Relaxed structures: P63/mmc Zr(0001) on R-3m Ba3P2O8(0001)

3 cells of Zr(0001) on 1 of Ba3P2O8(0001), with [01-10] along [1-210]; the film is strained by −0.5% and −0.5% in the plane and +0.4% along its normal. The learned potential PET-MAD placed the film on the substrate, for up to three pairs of terminations. DFT then relaxed up to 6 Å on each side of the interface, with the rest of the substrate held and the rest of the film rigid, and the same atoms of each slab alone.

The interface (Ba9O24P6Zr15), relaxed in r2SCAN+rVV10:
54
Lattice="5.575 0 0 -2.7875 4.8281 0 0 0 46.08" pbc="T T F"
Ba -2.787 4.827 6.793
O 2.78 0.162 7.219
O 1.535 2.341 7.226
O 4.044 2.331 7.228
P 2.786 1.609 7.762
O 2.785 1.602 9.305
Ba 0.001 3.222 9.263
O -2.787 4.827 9.317
P 0 0 10.857
O 0 1.455 11.379
O -1.528 4.101 11.379
O 1.528 4.101 11.379
Ba 2.787 1.609 11.919
Ba 0 3.219 13.645
O 1.26 0.727 14.185
O 4.315 0.727 14.185
O 2.788 3.373 14.185
P 0 0 14.715
O 0 0 16.25
Ba 2.787 1.609 16.266
O 0 3.219 16.282
P 0 3.219 17.816
O -1.26 2.491 18.346
O 1.26 2.491 18.346
O 0 4.673 18.346
Ba 0 0 18.887
Ba 2.787 1.609 20.612
O 0.006 1.758 21.08
O -1.259 3.949 21.06
O 1.265 3.946 21.206
P -0.027 3.205 21.644
O -0.158 3.15 23.164
Ba 0.098 0.028 23.263
O 2.37 1.402 23.646
P 2.944 1.696 25.046
O 4.297 1.001 25.228
O 3.039 3.209 25.268
Ba 0.128 3.274 25.817
O 1.998 1.136 26.184
Zr 2.25 1.286 28.4
Zr 2.303 4.577 28.933
Zr -0.428 2.938 29.222
Zr 0.557 1.216 31.414
Zr 3.125 2.917 31.368
Zr 0.53 4.668 31.431
Zr 2.327 1.328 34.016
Zr -0.461 2.938 34.016
Zr 2.327 4.547 34.016
Zr 0.466 1.325 36.625
Zr 3.254 2.935 36.625
Zr 0.466 4.544 36.625
Zr 2.322 1.327 39.061
Zr -0.466 2.936 39.061
Zr 2.322 4.545 39.061

The strained slab of P63/mmc Zr(0001) alone (Zr15), relaxed in r2SCAN+rVV10:
15
Lattice="5.575 0 0 -2.7875 4.8281 0 0 0 24" pbc="T T F"
Zr 2.131 1.192 6.952
Zr -0.656 2.802 6.953
Zr 2.13 4.412 6.954
Zr 0.274 1.192 9.372
Zr 3.06 2.801 9.368
Zr 0.272 4.412 9.373
Zr 2.134 1.191 12.001
Zr -0.653 2.801 12.001
Zr 2.134 4.41 12.001
Zr 0.273 1.188 14.611
Zr 3.061 2.798 14.611
Zr 0.273 4.407 14.611
Zr 2.129 1.19 17.047
Zr -0.659 2.799 17.047
Zr 2.129 4.408 17.047
